Relaxed structures: amorphous SiO2/HfO2 with an oxide layer of 50% Sr and 50% Tb

Each slab has the added oxide between SiO2 below and HfO2 above. Learned potentials melted, quenched and relaxed it. DFT then relaxed only its middle, for up to 12 steps.

A slab (Hf24O106Si24Sr4Tb4), relaxed in r2SCAN:
162
Lattice="10.5 0 0 0 10.5 0 0 0 29" pbc="T T F"
O 10.183 8.895 5.057
O 0.717 1.18 5.28
O 9.416 6.224 5.328
O 10.373 3.712 5.406
O 7.665 4.291 5.678
O 4.187 0.811 5.775
O 5.076 3.48 5.82
Si 9.2 7.764 5.823
Si 0.645 10.102 5.752
O 7.568 8.087 5.877
O 2.205 9.547 5.908
O 2.51 2.918 5.957
Si 9.216 4.729 5.982
Si 0.905 2.618 6.083
O 4.89 8.663 6.23
Si 3.995 2.358 6.349
Si 6.223 4.49 6.426
O 5.842 6.102 6.387
Si 3.746 9.859 6.448
Si 6.169 7.696 6.686
O 10.27 10.38 7.085
O 9.73 7.758 7.358
O 9.373 4.705 7.612
O 0.59 2.769 7.703
O 4.166 2.169 7.969
O 6.368 3.982 7.953
Si 9.988 9.17 8.099
O 3.679 10.112 8.069
O 6.127 0.39 8.25
O 6.428 7.874 8.309
Si 10.389 3.931 8.625
Si 4.596 0.791 8.731
O 0.977 9.071 8.719
O 3.874 4.685 8.817
O 8.571 9.499 8.776
O 1.171 4.832 9.055
Si 7.499 0.174 9.188
Si 5.422 4.398 9.238
O 8.358 1.535 9.268
O 2.642 6.979 9.262
Si 2.599 5.362 9.606
O 8.448 6.856 9.724
Si 6.857 7.12 9.675
O 5.926 5.828 9.84
Si 1.658 8.137 9.834
O 9.716 3.519 10.018
O 4.184 0.763 10.273
O 5.612 3.399 10.494
Si 9.003 2.164 10.636
O 0.461 7.402 10.65
O 7.087 10.331 10.718
O 2.625 9.034 10.763
Si 9.408 7.166 11.018
O 6.445 7.91 11.07
O 2.755 5.162 11.179
Si 3.456 10.309 11.383
O 10.069 1.459 11.556
O 7.78 2.498 11.656
O 8.872 8.54 11.686
Si 7.352 9.131 11.79
O 9.274 5.857 11.925
Si 6.345 3.212 11.963
Sr 4.186 7.063 11.987
Sr 1.327 3.222 12.083
O 2.439 0.805 12.188
O 4.517 9.622 12.346
O 6.88 4.676 12.573
O 5.499 2.338 12.978
Si 8.354 5.194 13.127
O 7.083 9.563 13.292
O 9.374 4.064 13.716
Si 2.075 0.354 13.764
O 1.986 9.262 13.824
Sr 8.971 1.548 13.928
O 2.605 3.834 14.014
Tb 5.383 0.308 14.073
O 0.859 1.306 14.263
O 4.223 6.261 14.307
O 8.242 6.348 14.254
O 3.313 0.92 14.693
Si 3.213 5.09 14.804
O 6.837 1.574 15.234
O 1.86 5.98 15.186
Tb 10.127 5.559 15.371
Sr 6.329 7.159 15.619
Tb 2.453 8.086 15.561
Tb 2.089 2.471 15.837
O 4.55 9.188 15.814
O 4.045 4.191 16.042
O 7.204 4.447 15.975
Hf 5.907 2.977 16.141
O 0.337 3.745 16.29
O 0.524 8.688 16.27
O 5.034 1.377 17.361
O 2.227 0.697 17.546
O 9.672 0.637 17.646
O 9.629 5.812 17.552
Hf 4.129 10.034 17.587
O 5.541 5.917 17.792
O 7.631 7.13 17.778
Hf 0.648 9.842 17.83
O 2.36 3.315 17.916
Hf 7.63 4.974 17.881
O 2.223 5.795 17.919
O 2.641 8.617 17.99
O 6.156 3.449 18.153
Hf 0.49 4.367 18.24
Hf 3.978 4.714 18.325
O 8.957 3.48 18.431
O 5.334 8.951 18.599
O 0.311 8.326 19.16
Hf 9.378 1.707 19.286
Hf 9.128 7.223 19.33
Hf 6.118 7.355 19.327
Hf 2.308 1.875 19.378
Hf 5.632 1.854 19.356
Hf 2.072 7.159 19.351
O 4.011 0.571 19.723
O 7.477 1.08 19.721
O 0.58 2.96 19.657
O 4.071 3.205 19.699
O 0.677 0.48 19.805
O 7.6 5.673 19.844
O 0.493 5.842 19.828
O 3.96 6.147 19.803
O 7.708 8.4 19.935
O 2.293 1.753 21.475
O 5.793 1.75 21.475
O 9.299 1.755 21.477
O 2.292 7.002 21.473
O 5.796 6.999 21.471
O 9.304 7.005 21.474
O 2.29 4.475 21.672
O 5.792 4.473 21.668
O 9.293 4.476 21.668
O 2.294 9.726 21.674
O 5.793 9.723 21.669
O 9.295 9.726 21.673
Hf 0.544 0.341 21.961
Hf 4.043 0.339 21.96
Hf 7.543 0.337 21.96
Hf 0.542 5.592 21.957
Hf 4.041 5.587 21.953
Hf 7.542 5.588 21.956
Hf 2.289 3.002 23.06
Hf 5.79 3.001 23.06
Hf 9.293 3.004 23.06
Hf 5.793 8.249 23.058
Hf 2.294 8.251 23.06
Hf 9.296 8.253 23.062
O 0.543 1.711 23.433
O 4.041 1.706 23.433
O 7.539 1.706 23.431
O 0.543 6.959 23.434
O 4.044 6.954 23.427
O 7.544 6.956 23.427
O 4.041 4.147 23.481
O 7.541 4.148 23.483
O 0.539 4.153 23.487
O 0.545 9.401 23.49
O 4.045 9.396 23.485
O 7.542 9.398 23.486

A slab (Hf24O106Si24Sr4Tb4), relaxed in r2SCAN:
162
Lattice="10.5 0 0 0 10.5 0 0 0 29" pbc="T T F"
O 1.71 0.561 5.124
O 2.025 3.406 5.251
O 2.77 6.049 5.513
O 9.518 6.581 5.503
O 8.828 3.955 5.562
O 4.935 7.755 5.626
O 2.35 8.626 5.631
O 10.242 9.147 5.597
Si 1.447 2 5.844
O 10.325 1.927 5.967
Si 1.227 9.735 5.967
O 7.623 1.511 6.072
Si 3.375 7.465 6.082
Si 2.111 4.739 6.227
O 7.717 8.217 6.178
Si 8.882 2.516 6.339
Si 9.522 5.212 6.346
Si 9.323 7.994 6.285
Si 6.15 8.318 6.598
O 0.576 4.932 6.726
O 5.924 9.937 6.69
Si 6.875 0.625 7.238
O 2.175 1.933 7.302
O 3.033 4.495 7.523
O 1.116 10.161 7.556
O 8.635 5.38 7.713
O 3.365 7.484 7.707
O 9.944 7.774 7.792
O 8.842 2.826 7.937
O 5.944 7.46 7.978
O 8.086 10.448 8.083
O 5.98 1.523 8.23
Si 1.67 0.915 8.454
Si 8.258 4.146 8.689
Si 4.543 7.228 8.796
O 6.67 3.954 8.912
O 3.184 0.25 9.026
Si 3.397 4.469 9.077
Si 5.768 2.681 9.317
O 4.246 3.134 9.345
O 4.345 5.758 9.448
Si 9.965 8.315 9.377
O 5.972 9.93 9.587
Si 7.615 9.882 9.595
O 1.045 1.808 9.662
O 8.276 8.385 9.806
O 10.451 9.768 9.755
Si 4.33 9.955 9.848
O 4.173 8.333 9.877
O 2.094 4.288 10.014
O 8.856 4.391 10.136
O 0.294 7.25 10.34
O 6.068 2.161 10.818
Si 1.544 2.967 10.789
O 7.989 0.319 10.886
O 4.119 10.331 11.418
O 0.171 3.297 11.601
Si 9.144 3.883 11.652
Sr 0.026 0.426 11.794
Si 7.158 1.421 11.815
O 2.503 2.223 11.806
Si 1.019 7.547 11.807
O 2.271 8.62 11.774
Sr 7.104 6.835 11.887
O 8.325 2.521 12.07
O 1.668 6.198 12.432
Si 3.732 8.992 12.378
O 4.987 8.019 12.496
O 8.774 5.066 12.628
O 10.427 8.376 12.672
O 6.303 0.904 13.052
Tb 4.109 1.534 13.117
O 7.662 8.535 13.285
O 3.657 9.811 13.807
O 9.401 0.349 13.978
Si 2.263 5.851 13.959
O 3.9 5.785 14.066
Hf 9.326 8.843 14.29
O 1.669 4.431 14.39
Tb 5.865 8.971 14.437
Sr 9.741 4.501 14.868
O 1.721 7.071 14.869
O 3.293 1.672 15.033
O 5.88 6.938 15.288
O 9.285 7.026 15.261
O 5.49 4.227 15.545
Si 4.771 5.702 15.511
O 8.058 2.629 15.675
Hf 9.386 1.216 15.787
O 0.332 2.423 15.793
O 0.345 9.324 15.813
O 7.742 9.178 15.956
Tb 2.914 10.302 16.08
Tb 2.301 3.271 16.216
O 5.113 9.858 16.428
Hf 0.572 7.395 16.485
O 3.61 5.701 16.689
Hf 7.787 7.081 16.758
O 8.5 5.066 16.872
Hf 6.857 3.735 17.014
O 0.72 5.306 17.168
O 6.311 5.842 17.408
O 2.237 1.219 17.508
O 6.204 1.599 17.547
Hf 6.813 10.105 17.528
O 8.857 0.5 17.627
O 9.461 7.309 17.905
O 1.907 7.736 17.925
O 6.691 8.216 18.345
O 2.7 3.747 18.454
Hf 2.472 5.777 18.482
Hf 9.663 4.937 18.648
O 8.254 3.275 18.657
O 5.675 3.944 18.807
O 0.21 3.136 19.103
Hf 9.266 1.678 19.291
Hf 2.088 2.036 19.278
Hf 5.996 6.359 19.254
Hf 5.738 2.132 19.407
O 4.045 6.073 19.748
Sr 0.269 8.441 19.677
O 0.529 0.621 19.808
O 7.396 0.779 19.793
O 4.011 1.197 19.753
O 7.792 5.778 19.801
O 0.678 5.865 19.752
O 2.319 2.007 21.464
O 5.819 2.014 21.47
O 9.313 2.011 21.459
O 2.328 7.255 21.46
O 5.834 7.262 21.464
O 9.318 7.257 21.455
O 9.321 9.983 21.649
O 2.324 4.728 21.66
O 5.823 4.735 21.667
O 9.323 4.729 21.656
O 2.326 9.98 21.652
O 5.824 9.984 21.659
Hf 0.572 0.595 21.938
Hf 7.572 0.603 21.944
Hf 0.573 5.841 21.942
Hf 4.074 5.846 21.949
Hf 7.576 5.85 21.946
Hf 4.074 0.599 21.95
Hf 9.319 3.258 23.048
Hf 2.325 8.509 23.042
Hf 5.829 8.512 23.048
Hf 9.324 8.511 23.038
Hf 2.32 3.257 23.052
Hf 5.821 3.264 23.056
O 0.565 1.961 23.413
O 4.067 1.964 23.426
O 7.572 1.969 23.422
O 0.574 7.214 23.408
O 4.079 7.215 23.419
O 7.584 7.218 23.421
O 0.571 4.405 23.476
O 4.068 4.407 23.48
O 7.573 4.412 23.477
O 0.575 9.655 23.463
O 4.074 9.655 23.472
O 7.577 9.662 23.47

A slab (Hf24O106Si24Sr4Tb4), relaxed in r2SCAN:
162
Lattice="10.5 0 0 0 10.5 0 0 0 29" pbc="T T F"
O 8.546 9.016 5.03
O 9.991 1.163 5.227
O 8.214 6.169 5.26
O 1.482 3.083 5.655
O 9.409 3.753 5.673
Si 7.879 7.685 5.793
Si 9.007 10.452 5.782
O 6.736 4.058 5.856
O 2.165 5.665 5.939
O 6.249 7.796 5.949
O 7.59 0.715 5.998
Si 10.462 2.546 6.016
Si 8.198 4.75 6.103
O 3.49 7.952 6.242
O 4.088 3.887 6.276
Si 2.477 4.132 6.423
O 5.176 10.099 6.465
Si 4.969 8.501 6.687
Si 2.273 7.023 6.837
Si 5.566 3.624 6.904
O 0.841 7.789 6.886
Si 6.334 0.602 7.017
O 9.816 9.944 7.107
O 5.664 2.043 7.217
O 8.616 7.689 7.231
O 10.492 2.224 7.599
Si 10.016 8.405 7.607
O 8.33 4.993 7.719
O 2.137 4.033 8.008
O 5.89 4.426 8.303
O 4.992 8.235 8.275
O 6.987 0.029 8.382
O 2.608 6.528 8.362
Si 0.055 1.46 9.016
Si 7.31 4.896 8.983
O 1.067 0.215 9.145
Si 3.666 7.627 9.149
O 9.96 8.065 9.172
O 9.144 0.835 9.533
Si 1.54 4.003 9.56
O 7.5 6.437 9.587
O 2.833 8.912 9.619
Si 7.753 0.061 9.766
O 0.538 2.74 9.882
O 8.115 3.826 9.946
Si 8.632 7.546 10.023
O 0.736 5.298 10.148
O 7.937 9.028 10.341
O 4.29 6.835 10.403
Si 2.041 10.138 10.351
O 3.078 0.888 10.527
O 2.784 3.637 10.535
O 5.034 2.533 10.847
O 7.022 0.816 10.991
Si 3.454 2.31 11.159
O 9.412 7.025 11.328
Si 8.69 3.397 11.478
Si 0.064 5.849 11.585
Si 6.268 2.04 11.748
O 1.296 9.736 11.694
Si 4.662 7.134 11.944
O 9.396 2.066 12.015
O 7.155 3.354 12.112
O 9.57 4.618 12.106
O 6.072 6.596 12.312
Sr 9.538 10.053 12.271
O 1.101 6.321 12.655
O 3.179 2.225 12.786
O 3.674 7.927 12.812
O 5.677 1.494 13.142
Si 4.478 2.437 13.805
O 4.708 4.011 13.873
Tb 6.557 5.119 13.932
Tb 1.658 8.139 13.945
Sr 0.34 2.792 14.099
O 10.036 8.864 14.146
O 7.464 3.397 14.793
O 4.435 1.856 15.287
O 10.338 4.564 15.536
O 5.417 6.164 15.514
O 2.728 9.404 15.64
O 0.974 7.083 15.774
O 1.603 1.633 15.851
Tb 9.376 8.043 16.023
O 7.869 5.974 16.104
Sr 6.841 1.13 16.168
O 9.331 1.975 16.159
Hf 8.542 3.899 16.366
O 7.017 8.373 16.357
Hf 3.281 0.645 16.467
Si 6.486 6.827 16.517
Sr 4.206 4.306 16.65
O 10.362 9.724 16.985
Hf 0.779 5.389 17.134
Hf 0.266 1.099 17.275
Tb 1.766 8.463 17.524
O 6.908 3.216 17.581
O 4.949 10.41 17.593
O 2.839 6.475 17.748
O 1.928 3.955 17.859
O 3.745 2.164 17.984
O 9.658 4.371 17.993
O 5.884 6.92 18.041
O 7.691 10.362 17.989
O 2.167 0.094 18.115
O 10.426 6.996 18.073
Hf 6.206 8.967 18.406
O 10.012 1.65 19.077
O 4.678 4.625 19.18
Hf 3.767 0.396 19.53
Hf 6.218 3.269 19.463
Hf 3.007 3.399 19.515
Hf 3.687 6.715 19.527
O 4.399 8.771 19.465
Hf 8.704 0.019 19.687
Hf 9.306 3.625 19.827
O 1.95 7.946 19.881
O 9.938 9.008 19.881
O 4.964 1.832 20.132
O 7.531 4.67 20.067
Hf 0.026 7.158 20.092
O 7.232 9.004 20.125
O 2.266 1.663 20.222
O 7.677 1.89 20.183
O 2.417 5.267 20.234
O 10.291 5.178 20.378
O 3.547 3.448 21.814
O 8.797 3.449 21.821
O 3.549 6.946 21.813
O 8.8 6.945 21.82
O 3.548 10.444 21.813
O 8.8 10.446 21.821
O 1.019 3.45 22.009
O 6.272 3.452 22.013
O 1.022 6.95 22.011
O 6.273 6.952 22.014
O 1.021 10.451 22.012
O 6.273 10.453 22.012
Hf 2.135 1.702 22.297
Hf 7.387 1.702 22.304
Hf 2.136 5.2 22.297
Hf 7.387 5.201 22.306
Hf 2.137 8.7 22.298
Hf 7.388 8.702 22.305
Hf 10.052 3.45 23.404
Hf 4.8 3.45 23.398
Hf 10.052 6.95 23.403
Hf 4.8 6.95 23.399
Hf 4.8 10.45 23.398
Hf 10.052 10.45 23.404
O 0.698 1.702 23.825
O 3.505 1.699 23.768
O 5.946 1.701 23.826
O 8.757 1.702 23.777
O 0.7 5.199 23.824
O 3.507 5.202 23.769
O 5.947 5.2 23.826
O 8.758 5.202 23.78
O 0.699 8.702 23.824
O 3.507 8.698 23.771
O 5.947 8.703 23.825
O 8.758 8.698 23.778

A slab (Hf24O106Si24Sr4Tb4), relaxed in r2SCAN:
162
Lattice="10.5 0 0 0 10.5 0 0 0 29" pbc="T T F"
O 1.194 2.421 5.053
O 9.444 0.815 5.412
O 1.853 4.984 5.435
O 3.773 2.955 5.478
O 1.628 7.661 5.53
O 5.391 8.342 5.686
O 7.312 9.922 5.711
O 5.031 0.62 5.827
Si 2.246 3.444 5.77
O 3.962 6.274 5.757
O 1.341 10.381 5.831
Si 0.433 1.247 5.874
O 9.752 8.802 6.001
Si 2.404 6.354 6.125
O 6.418 5.698 6.258
Si 0.856 8.887 6.269
Si 5.823 9.786 6.3
Si 8.786 10.09 6.264
Si 4.861 2.137 6.385
O 6.269 3.005 6.397
Si 5.295 6.881 6.4
Si 6.443 4.4 7.25
O 0.125 1.775 7.378
O 2.088 3.343 7.369
O 2.34 6.485 7.754
O 4.353 1.982 7.936
O 1.108 8.76 7.866
O 5.719 9.681 7.929
O 8.699 10.322 7.879
O 5.27 7.155 8.002
O 5.158 4.375 8.245
O 7.704 4.504 8.281
Si 0.986 2.712 8.358
Si 1.553 7.498 8.768
Si 5.941 8.342 8.858
O 0.121 3.906 9.005
Sr 8.55 1.741 9.104
O 7.392 7.467 9.098
Si 4.927 2.928 9.153
Si 7.561 5.834 9.449
O 0.412 6.613 9.433
O 1.464 1.691 9.475
O 6.274 2.412 9.858
O 2.56 8.09 9.914
Si 10.477 5.181 10.057
O 5.172 8.666 10.23
O 3.394 0.127 10.263
O 3.709 2.773 10.306
O 8.883 5.463 10.294
O 6.294 5.605 10.43
Si 2.661 1.538 10.532
Si 3.635 9.066 10.605
O 0.692 4.785 11.397
O 9.449 1.733 11.578
O 1.808 1.469 11.957
Si 6.07 5.671 12.023
O 3.572 8.949 12.22
Sr 6.772 1.95 12.332
O 4.49 5.442 12.351
Si 0.178 1.338 12.511
O 6.797 4.366 12.655
O 6.605 7.075 12.691
O 0.105 10.313 13.13
O 4.449 0.896 13.208
Tb 10.333 4.571 13.358
Si 4.229 9.815 13.446
O 8.294 9.047 13.458
O 0.403 2.344 13.813
Si 4.138 5.254 13.942
Si 6.989 8.152 13.863
O 5.648 9.15 13.931
O 8.433 5.512 14.024
O 0.737 6.339 14.129
Tb 2.678 1.923 14.28
O 3.114 4.044 14.308
Si 9.555 9.738 14.297
O 7.648 2.897 14.401
Si 7.168 4.481 14.416
O 3.567 6.701 14.403
Hf 1.823 7.825 14.624
O 3.117 9.594 14.619
O 5.564 4.976 14.725
O 10.39 8.579 15.101
O 9.081 0.426 15.233
O 7.167 7.65 15.393
O 10.308 4.407 15.665
Tb 9.261 6.429 15.843
Tb 9.265 2.502 15.877
Sr 4.732 8.065 16.12
O 7.547 4.649 16.152
O 2.341 1.834 16.4
O 2.283 7.453 16.482
Sr 1.791 4.504 16.895
O 8.158 2.581 17.847
O 0.303 2.566 17.873
O 0.321 6.508 17.874
O 8.201 6.472 17.93
O 5.678 2.798 18.023
Hf 6.988 4.537 18.017
O 5.628 6.383 17.958
O 5.631 9.722 17.971
O 0.363 9.831 17.965
O 2.894 9.78 17.954
Hf 1.659 0.989 18.063
O 8.114 9.807 18.077
Hf 1.553 8.171 18.217
Hf 6.993 1.012 18.45
Hf 7.08 8.076 18.492
O 3.352 4.567 18.973
O 3.197 1.323 19.358
O 8.417 4.516 19.45
O 3.205 7.795 19.378
Hf 4.272 9.806 19.438
Hf 9.662 2.828 19.495
Hf 4.4 2.926 19.536
Hf 9.658 6.227 19.5
Hf 4.417 6.196 19.554
Hf 9.576 9.847 19.569
O 8.399 1.085 19.864
O 8.459 8.045 19.895
O 0.468 1.022 19.975
O 5.655 0.987 19.98
O 0.354 4.54 20.01
O 5.738 4.577 20.007
O 0.47 8.087 19.994
O 5.686 8.078 20.003
O 4.539 2.802 21.649
O 9.789 2.804 21.648
O 4.537 6.305 21.648
O 9.787 6.305 21.646
O 4.537 9.803 21.647
O 9.788 9.806 21.646
O 1.817 2.796 21.844
O 7.066 2.798 21.845
O 1.816 6.295 21.843
O 7.067 6.296 21.846
O 1.816 9.796 21.843
O 7.066 9.796 21.843
Hf 0.703 1.047 22.132
Hf 5.953 1.046 22.131
Hf 0.704 4.546 22.132
Hf 5.954 4.548 22.133
Hf 0.704 8.047 22.13
Hf 5.953 8.047 22.132
Hf 3.289 2.796 23.234
Hf 8.54 2.797 23.233
Hf 3.288 6.296 23.233
Hf 8.54 6.297 23.232
Hf 3.289 9.795 23.232
Hf 8.539 9.796 23.232
O 4.585 1.048 23.604
O 9.835 1.051 23.605
O 4.584 4.551 23.605
O 9.835 4.552 23.602
O 4.584 8.051 23.605
O 9.835 8.052 23.603
O 2.144 1.046 23.658
O 7.394 1.046 23.656
O 2.143 4.545 23.658
O 7.394 4.546 23.66
O 2.144 8.045 23.656
O 7.395 8.046 23.657

A slab (Hf24O106Si24Sr4Tb4), relaxed in r2SCAN:
162
Lattice="10.5 0 0 0 10.5 0 0 0 29" pbc="T T F"
O 4.05 3.231 5.186
O 6.595 4.036 5.259
O 1.349 4.02 5.439
O 7.47 6.649 5.449
O 6.12 1.372 5.596
O 5.039 7.69 5.604
O 3.249 5.728 5.669
Si 5.555 2.891 5.771
O 6.96 9.418 5.806
Si 2.902 4.169 5.919
O 9.084 4.483 5.857
Si 7.578 5.099 6.023
Si 6.583 7.89 6.085
O 8.576 0.774 6.277
Si 0.034 3.964 6.423
Si 3.808 7.034 6.433
Si 7.029 0.372 6.532
O 2.605 8.134 6.543
O 0.008 2.388 6.811
O 0.534 10.145 6.775
Si 9.966 0.881 7.087
O 5.448 2.96 7.377
Si 1.488 8.949 7.429
O 2.979 3.756 7.51
O 0.316 5.029 7.614
O 6.995 5.216 7.558
O 6.71 7.757 7.71
O 4.504 6.445 7.807
O 0.514 7.755 7.984
O 6.599 0.377 8.156
Si 4.164 3.02 8.334
Si 6.077 6.374 8.277
O 2.411 9.719 8.514
O 9.461 0.794 8.617
Si 0.559 6.25 8.625
O 3.743 1.508 8.742
Si 2.619 0.551 9.413
O 4.822 3.85 9.575
O 9.72 5.938 9.586
O 1.817 6.005 9.649
O 1.283 1.386 9.653
O 10.131 3.296 9.655
Si 6.38 0.151 9.757
Si 10.202 1.692 9.774
O 7.707 4.009 9.826
O 6.142 6.085 9.844
O 5.304 9.41 9.986
Si 6.21 4.478 10.151
Si 9.221 4.518 10.274
O 5.882 1.446 10.533
O 7.74 10.131 10.497
O 3.345 7.78 10.576
O 3.021 10.399 10.855
Si 2.556 6.461 11.031
Si 4.09 9.129 10.998
O 9.649 1.297 11.239
O 3.63 5.402 11.638
Si 8.534 0.207 11.779
O 6.075 4.393 11.773
O 9.349 4.566 11.862
O 1.502 6.669 12.254
O 9.403 9.456 12.375
O 3.38 2.062 12.482
Tb 5.517 2.253 12.5
Si 4.925 5.294 12.64
O 4.251 9.213 12.586
O 7.613 0.946 12.892
Sr 0.643 3.346 13.111
O 5.662 6.612 13.075
Hf 3.139 0.334 13.292
Sr 8.104 6.028 13.388
O 1.183 0.763 13.674
O 4.689 4.2 13.791
Si 1.172 6.681 13.882
Si 9.537 8.973 13.929
O 5.129 0.861 14.15
O 0.471 8.191 14.17
O 0.081 5.572 14.293
O 8.243 8.217 14.412
O 2.504 6.429 14.796
Sr 4.694 8.047 14.803
O 9.507 10.409 14.786
Si 0.335 0.858 15.048
Tb 7.294 0.623 15.115
O 3.253 10.054 15.167
O 0.026 2.395 15.381
Tb 3.942 4.547 15.819
O 3.138 2.479 15.857
Hf 4.316 0.928 16.125
O 6.145 2.233 16.101
O 5.506 6.204 16.163
O 6.006 9.7 16.206
O 0.911 0.221 16.391
Sr 0.949 6.337 17.055
Tb 1.351 2.347 17.537
O 7.903 0.793 17.725
O 2.378 4.417 17.654
O 2.633 8.003 17.703
O 2.911 0.666 17.814
O 5.051 4.182 17.767
O 7.653 4.361 17.813
Hf 6.335 5.945 17.875
O 7.404 7.757 17.946
Hf 1.395 9.621 18.005
O 5.366 0.87 18.065
Hf 6.386 2.658 18.105
O 10.306 8.407 18.137
Hf 6.591 9.663 18.141
O 9.98 2.876 18.712
O 0.375 0.537 18.988
O 10.004 5.95 18.953
O 4.891 6.253 19.187
Hf 3.576 4.327 19.322
Hf 8.91 7.656 19.347
Hf 9.07 1.041 19.361
Hf 8.928 4.384 19.411
Hf 3.592 7.763 19.44
O 5.019 9.299 19.351
Hf 3.923 0.864 19.513
O 4.956 2.656 19.663
O 2.441 2.573 19.784
O 7.995 9.625 19.788
O 7.671 2.58 19.863
O 7.615 6.048 19.898
O 2.462 6.059 19.93
O 2.441 9.571 19.892
O 3.614 0.831 21.533
O 8.863 0.831 21.526
O 3.611 4.327 21.534
O 8.861 4.328 21.528
O 3.609 7.825 21.527
O 8.858 7.826 21.522
O 1.084 0.83 21.727
O 6.331 0.826 21.723
O 1.081 4.328 21.727
O 6.33 4.325 21.726
O 1.078 7.828 21.716
O 6.329 7.827 21.716
Hf 2.198 2.579 22.017
Hf 7.447 2.577 22.011
Hf 2.195 6.079 22.011
Hf 7.445 6.077 22.005
Hf 2.195 9.577 22.009
Hf 7.445 9.576 22.003
Hf 4.859 0.824 23.118
Hf 10.109 0.826 23.114
Hf 4.859 4.326 23.119
Hf 10.106 4.327 23.116
Hf 4.858 7.825 23.111
Hf 10.106 7.827 23.108
O 0.752 2.578 23.541
O 3.561 2.58 23.497
O 6.004 2.574 23.537
O 8.809 2.579 23.488
O 0.751 6.08 23.535
O 3.559 6.08 23.488
O 6.003 6.078 23.533
O 8.808 6.082 23.484
O 0.753 9.574 23.533
O 3.561 9.575 23.483
O 6.004 9.573 23.533
O 8.81 9.578 23.479

A slab (Hf24O106Si24Sr4Tb4), relaxed in r2SCAN:
162
Lattice="10.5 0 0 0 10.5 0 0 0 29" pbc="T T F"
O 5.556 5.339 5.243
O 2.915 6.08 5.27
O 3.831 10.454 5.282
O 4.749 7.971 5.363
O 6.627 9.704 5.386
O 1.243 9.675 5.517
Si 4.431 6.442 5.748
O 7.293 3.114 5.795
O 9.223 9.119 5.785
Si 5.069 9.499 5.822
O 1.045 4.351 5.904
O 0.517 7.113 5.902
Si 2.395 0.167 6.08
O 1.891 1.73 6.135
O 9.864 2.401 6.206
Si 6.113 4.17 6.241
Si 1.555 5.878 6.159
Si 0.204 8.68 6.293
Si 7.862 9.688 6.463
Si 0.844 2.901 6.64
O 4.822 3.277 6.713
Si 8.362 2.306 6.772
O 8.015 0.734 6.951
O 4.457 6.346 7.362
O 5.171 9.845 7.421
O 6.718 4.893 7.58
O 2.683 10.059 7.567
O 1.917 5.953 7.74
O 7.599 8.615 7.678
O 0.293 8.938 7.9
O 8.348 3.036 8.243
Si 4.509 2.993 8.293
O 0.941 3.118 8.253
Si 3.371 5.82 8.425
Si 4.021 10.445 8.403
O 3.85 1.557 8.492
Si 7.117 3.914 8.824
O 3.652 4.265 8.842
O 5.884 2.902 9.118
Si 7.737 8.251 9.233
Si 0.132 8.646 9.453
O 7.836 6.685 9.566
O 0.404 7.069 9.648
O 3.385 6.683 9.815
Si 0.858 2.981 9.889
O 9.089 8.974 9.895
O 3.645 10.091 9.947
O 6.447 8.883 9.966
O 1.916 1.74 10.316
O 7.528 4.41 10.29
O 1.025 9.657 10.365
O 1.23 4.556 10.454
O 9.992 2.594 10.561
Si 2.266 0.193 10.65
Si 0.427 5.938 10.802
O 5.28 5.384 11.096
Si 7.84 5.888 11.1
Si 4.172 6.512 11.228
O 9.468 5.55 11.31
Si 6.287 8.488 11.542
O 4.771 7.935 11.721
O 7.424 7.365 11.883
O 0.91 6.882 12.062
O 2.639 0.015 12.225
Tb 8.787 3.191 12.264
O 6.582 9.774 12.415
O 6.691 2.402 12.537
O 3.26 6.044 12.528
Hf 5.661 4.083 12.628
O 7.484 5.071 12.602
Sr 9.063 9.623 12.753
O 4.023 2.838 12.902
Tb 5.178 0.858 13.069
Si 1.994 6.806 13.231
O 9.351 1.363 13.308
Si 2.229 9.982 13.725
O 2.305 8.311 13.763
O 0.811 10.416 14.282
O 9.712 3.636 14.466
Tb 2.997 4.026 14.457
O 5.22 4.533 14.499
O 1.621 5.852 14.465
O 3.479 0.055 14.561
O 5.981 0.399 14.997
Hf 10.15 1.613 15.056
O 9.837 7.387 15.248
O 8.984 10.006 15.245
O 1.544 2.551 15.302
Hf 9.617 5.289 15.537
Si 9.436 8.693 16.116
Tb 6.068 3.962 16.413
Hf 4.181 0.14 16.473
Hf 7.26 0.115 16.471
O 8.57 1.74 16.525
O 7.99 5.076 16.454
Sr 1.863 7.424 16.453
O 3.443 4.226 16.7
O 8.085 8.624 17.013
O 5.656 1.702 17.068
O 0.323 4.952 17.053
O 3.037 9.262 17.213
O 5.655 9.436 17.177
Hf 1.943 2.877 17.318
O -0.001 8.896 17.348
O 0.335 1.721 17.639
O 3.155 1.412 17.677
O 5.511 5.484 17.758
O 2.159 6.433 18.546
O 7.505 0.295 18.598
Hf 9.075 1.871 18.631
O 7.326 2.972 18.735
Hf 3.823 5.228 18.716
Hf 8.946 8.802 18.933
Sr 1.774 10.286 19.001
Hf 5.732 1.844 19.089
O 2.081 3.922 19.05
Hf 0.607 5.308 19.081
Sr 7.539 5.408 19.117
Hf 5.519 8.697 19.055
O 7.251 7.85 19.248
O 9.768 3.688 19.517
O 9.811 6.997 19.492
O 4.724 0.04 19.59
O 9.812 0.066 19.583
O 4.678 3.501 19.554
O 4.495 7.098 19.586
O 0.712 1.83 21.223
O 5.962 1.83 21.221
O 0.713 5.331 21.225
O 5.963 5.332 21.223
O 0.716 8.825 21.227
O 5.964 8.828 21.224
O 3.436 1.838 21.417
O 8.685 1.829 21.415
O 3.434 5.341 21.419
O 8.686 5.333 21.419
O 3.436 8.836 21.418
O 8.687 8.83 21.418
Hf 4.551 0.086 21.704
Hf 9.801 0.081 21.706
Hf 4.551 3.589 21.705
Hf 9.801 3.582 21.705
Hf 4.553 7.088 21.707
Hf 9.805 7.082 21.71
Hf 1.965 1.837 22.807
Hf 7.213 1.83 22.805
Hf 1.965 5.337 22.811
Hf 7.216 5.331 22.808
Hf 1.968 8.835 22.812
Hf 7.217 8.83 22.808
O 0.67 0.087 23.18
O 3.111 0.088 23.229
O 5.918 0.085 23.179
O 8.361 0.08 23.23
O 0.669 3.587 23.181
O 3.112 3.588 23.231
O 5.919 3.585 23.179
O 8.361 3.579 23.229
O 0.674 7.081 23.186
O 3.117 7.089 23.238
O 5.924 7.082 23.181
O 8.366 7.082 23.236
